Relaxed structures from a DFT study of these cases:
- O in place of one Rh atom in the top plane of the Rh(100) surface
- O in place of one Rh atom 1.8 Å below the Rh(100) surface
- O in place of one Rh atom 3.7 Å below the Rh(100) surface

They can include metastable forms, forms that only their symmetry keeps from distorting, and reference structures, such as a clean host or a free molecule. Many lattices were held, and may come from another functional. Learned potentials proposed many of the starting structures, and made any amorphous part.

A slab (1 O and 47 Rh atoms), relaxed in rev-vdW-DF2 with the first 16 atoms held:
48
Lattice="7.6136 0 0 0 7.6136 0 0 0 23" pbc="T T F"
Rh 1.903 0 5.5
Rh 5.71 0 5.5
Rh 0 1.903 5.5
Rh 3.807 1.903 5.5
Rh 1.903 3.807 5.5
Rh 5.71 3.807 5.5
Rh 0 5.71 5.5
Rh 3.807 5.71 5.5
Rh 0 0 7.403
Rh 3.807 0 7.403
Rh 1.903 1.903 7.403
Rh 5.71 1.903 7.403
Rh 0 3.807 7.403
Rh 3.807 3.807 7.403
Rh 1.903 5.71 7.403
Rh 5.71 5.71 7.403
Rh 1.903 0.003 9.299
Rh 5.71 0.003 9.297
Rh 3.812 1.901 9.293
Rh 7.608 1.901 9.293
Rh 1.903 3.801 9.298
Rh 5.71 3.805 9.29
Rh 3.818 5.716 9.301
Rh 7.602 5.716 9.301
Rh 0.001 0 11.224
Rh 3.805 0 11.224
Rh 1.903 1.897 11.201
Rh 5.71 1.917 11.228
Rh 0.005 3.807 11.21
Rh 3.801 3.807 11.211
Rh 1.903 5.708 11.208
Rh 5.71 5.703 11.212
Rh 3.809 1.907 13.089
Rh 7.612 1.907 13.089
Rh 1.903 3.832 13.052
Rh 5.71 3.821 13.146
Rh 0.03 5.716 13.13
Rh 3.777 5.716 13.13
Rh 1.903 7.595 13.135
Rh 5.71 7.608 13.103
Rh 3.838 0.025 14.915
Rh 7.583 0.025 14.915
Rh 5.71 1.944 14.935
Rh 5.71 5.704 14.924
Rh 1.903 1.855 14.973
Rh 0.102 3.855 14.978
Rh 3.705 3.855 14.977
O 1.904 3.607 15.911

A slab (1 O and 47 Rh atoms), relaxed in rev-vdW-DF2 with the first 16 atoms held:
48
Lattice="7.6136 0 0 0 7.6136 0 0 0 23" pbc="T T F"
Rh 1.903 0 5.5
Rh 5.71 0 5.5
Rh 0 1.903 5.5
Rh 3.807 1.903 5.5
Rh 1.903 3.807 5.5
Rh 5.71 3.807 5.5
Rh 0 5.71 5.5
Rh 3.807 5.71 5.5
Rh 0 0 7.403
Rh 3.807 0 7.403
Rh 1.903 1.903 7.403
Rh 5.71 1.903 7.403
Rh 0 3.807 7.403
Rh 3.807 3.807 7.403
Rh 1.903 5.71 7.403
Rh 5.71 5.71 7.403
Rh 0.014 1.889 9.294
Rh 3.815 1.903 9.302
Rh 1.911 3.803 9.292
Rh 5.704 3.813 9.285
Rh 0.001 5.702 9.302
Rh 3.807 5.71 9.297
Rh 1.905 7.612 9.296
Rh 5.714 7.606 9.291
Rh 5.687 1.836 11.196
Rh 1.928 1.893 11.218
Rh 0.067 3.83 11.196
Rh 3.802 3.819 11.215
Rh 1.918 5.72 11.226
Rh 5.698 5.714 11.215
Rh 0.01 7.589 11.218
Rh 3.797 7.599 11.226
O 7.021 2.496 12.502
Rh 1.864 0.039 13.106
Rh 3.785 1.891 13.14
Rh 1.916 3.811 13.134
Rh 0.013 5.732 13.14
Rh 5.706 7.6 13.134
Rh 5.705 3.812 13.211
Rh 3.809 5.707 13.163
Rh 7.603 0.094 14.892
Rh 1.809 1.914 14.892
Rh 3.786 0.016 14.968
Rh 5.733 1.872 14.965
Rh 0.031 3.784 14.965
Rh 3.782 3.802 14.973
Rh 1.887 5.731 14.968
Rh 5.715 5.735 14.973

A slab (1 O and 47 Rh atoms), relaxed in rev-vdW-DF2 with the first 16 atoms held:
48
Lattice="7.6136 0 0 0 7.6136 0 0 0 23" pbc="T T F"
Rh 1.903 0 5.5
Rh 5.71 0 5.5
Rh 0 1.903 5.5
Rh 3.807 1.903 5.5
Rh 1.903 3.807 5.5
Rh 5.71 3.807 5.5
Rh 0 5.71 5.5
Rh 3.807 5.71 5.5
Rh 0 0 7.403
Rh 3.807 0 7.403
Rh 1.903 1.903 7.403
Rh 5.71 1.903 7.403
Rh 0 3.807 7.403
Rh 3.807 3.807 7.403
Rh 1.903 5.71 7.403
Rh 5.71 5.71 7.403
Rh 0 1.903 9.261
Rh 3.807 1.903 9.318
Rh 1.911 3.814 9.285
Rh 5.703 3.814 9.285
Rh 0 5.71 9.318
Rh 3.807 5.71 9.299
Rh 1.911 7.606 9.285
Rh 5.703 7.606 9.285
Rh 0 0.001 11.232
Rh 3.807 0 11.218
Rh 1.903 1.903 11.232
Rh 5.711 1.903 11.232
Rh 0 3.806 11.232
Rh 3.807 3.807 11.218
Rh 1.903 5.71 11.218
Rh 5.71 5.71 11.218
O 0.001 1.903 12.167
Rh 3.807 1.903 13.146
Rh 1.92 3.824 13.144
Rh 5.693 3.824 13.144
Rh 0 5.71 13.146
Rh 1.92 7.597 13.144
Rh 5.693 7.597 13.144
Rh 3.807 5.71 13.154
Rh 0 0.077 14.891
Rh 1.826 1.903 14.891
Rh 5.787 1.903 14.891
Rh 0 3.73 14.891
Rh 3.807 0.017 14.973
Rh 3.807 3.79 14.973
Rh 1.887 5.71 14.973
Rh 5.727 5.71 14.973

A slab (1 O and 47 Rh atoms), relaxed in rev-vdW-DF2 with the first 16 atoms held:
48
Lattice="7.6136 0 0 0 7.6136 0 0 0 23" pbc="T T F"
Rh 1.903 0 5.5
Rh 5.71 0 5.5
Rh 0 1.903 5.5
Rh 3.807 1.903 5.5
Rh 1.903 3.807 5.5
Rh 5.71 3.807 5.5
Rh 0 5.71 5.5
Rh 3.807 5.71 5.5
Rh 0 0 7.403
Rh 3.807 0 7.403
Rh 1.903 1.903 7.403
Rh 5.71 1.903 7.403
Rh 0 3.807 7.403
Rh 3.807 3.807 7.403
Rh 1.903 5.71 7.403
Rh 5.71 5.71 7.403
Rh 0 1.903 9.303
Rh 3.807 1.904 9.297
Rh 1.905 3.808 9.289
Rh 5.709 3.808 9.289
Rh 0 5.71 9.297
Rh 3.807 5.71 9.294
Rh 1.905 7.612 9.289
Rh 5.709 7.612 9.289
Rh 0 0.027 11.218
Rh 3.807 0.001 11.205
Rh 1.877 1.903 11.218
Rh 5.737 1.903 11.218
Rh 0 3.78 11.217
Rh 3.807 3.806 11.205
Rh 1.903 5.71 11.205
Rh 5.711 5.71 11.205
Rh 1.889 0.014 13.072
Rh 5.724 0.014 13.073
Rh 3.807 1.903 13.102
Rh 1.889 3.793 13.073
Rh 5.724 3.792 13.073
Rh 0 5.71 13.103
Rh 3.807 5.71 13.127
Rh 0 0.045 14.88
Rh 3.807 0.01 14.916
Rh 1.859 1.904 14.88
Rh 5.754 1.903 14.881
Rh 0 3.762 14.88
Rh 3.807 3.797 14.916
Rh 1.894 5.71 14.916
Rh 5.72 5.71 14.916
O 0.001 1.903 15.859

A slab (1 O and 47 Rh atoms), relaxed in rev-vdW-DF2 with the first 16 atoms held:
48
Lattice="7.6136 0 0 0 7.6136 0 0 0 23" pbc="T T F"
Rh 1.903 0 5.5
Rh 5.71 0 5.5
Rh 0 1.903 5.5
Rh 3.807 1.903 5.5
Rh 1.903 3.807 5.5
Rh 5.71 3.807 5.5
Rh 0 5.71 5.5
Rh 3.807 5.71 5.5
Rh 0 0 7.403
Rh 3.807 0 7.403
Rh 1.903 1.903 7.403
Rh 5.71 1.903 7.403
Rh 0 3.807 7.403
Rh 3.807 3.807 7.403
Rh 1.903 5.71 7.403
Rh 5.71 5.71 7.403
Rh 1.9 0.011 9.295
Rh 5.701 0.016 9.291
Rh 0.007 1.891 9.3
Rh 3.795 1.907 9.295
Rh 1.916 3.8 9.3
Rh 5.696 3.752 9.299
Rh 0.054 5.725 9.299
Rh 3.791 5.719 9.291
O 7.011 4.41 10.662
Rh 0.01 0.026 11.234
Rh 3.797 0.01 11.229
Rh 1.867 1.94 11.215
Rh 5.691 1.879 11.231
Rh 3.78 3.797 11.234
Rh 1.928 5.729 11.231
Rh 5.671 5.75 11.278
Rh 1.895 0.022 13.132
Rh 5.698 0.019 13.135
Rh 3.785 1.912 13.132
Rh 7.6 1.951 13.095
Rh 1.856 3.82 13.095
Rh 5.707 3.801 13.144
Rh 0.006 5.714 13.144
Rh 3.788 5.722 13.135
Rh 7.6 0.027 14.939
Rh 3.78 3.82 14.939
Rh 7.608 3.812 14.944
Rh 3.794 0.012 14.961
Rh 1.883 1.924 14.95
Rh 5.7 1.915 14.958
Rh 1.892 5.72 14.958
Rh 5.7 5.721 14.957

A slab (1 O and 47 Rh atoms), relaxed in rev-vdW-DF2 with the first 16 atoms held:
48
Lattice="7.6136 0 0 0 7.6136 0 0 0 23" pbc="T T F"
Rh 1.903 0 5.5
Rh 5.71 0 5.5
Rh 0 1.903 5.5
Rh 3.807 1.903 5.5
Rh 1.903 3.807 5.5
Rh 5.71 3.807 5.5
Rh 0 5.71 5.5
Rh 3.807 5.71 5.5
Rh 0 0 7.403
Rh 3.807 0 7.403
Rh 1.903 1.903 7.403
Rh 5.71 1.903 7.403
Rh 0 3.807 7.403
Rh 3.807 3.807 7.403
Rh 1.903 5.71 7.403
Rh 5.71 5.71 7.403
Rh 5.715 -0.001 9.288
Rh 0.016 1.905 9.281
Rh 3.806 1.908 9.288
Rh 1.883 3.805 9.31
Rh 5.712 3.823 9.281
Rh 3.802 5.709 9.287
Rh 7.612 5.69 9.31
Rh 1.903 7.609 9.287
Rh 3.808 0.001 11.207
Rh 1.938 1.895 11.192
Rh 5.698 1.891 11.166
Rh 3.787 3.83 11.194
Rh 1.877 5.683 11.205
Rh 5.701 5.745 11.192
Rh 0.023 7.594 11.194
O 7.046 3.239 11.769
Rh 0.053 1.886 13.119
Rh 3.799 1.903 13.134
Rh 1.916 3.826 13.112
Rh 5.693 3.859 13.119
Rh 0.019 5.722 13.112
Rh 3.8 5.724 13.113
Rh 1.917 7.607 13.113
Rh 5.71 7.606 13.134
Rh 0.016 0.016 14.945
Rh 1.907 1.905 14.943
Rh 0.024 3.831 14.939
Rh 3.823 3.823 14.945
Rh 5.712 5.714 14.943
Rh 3.815 0.008 14.95
Rh 5.718 1.911 14.954
Rh 1.911 5.718 14.952
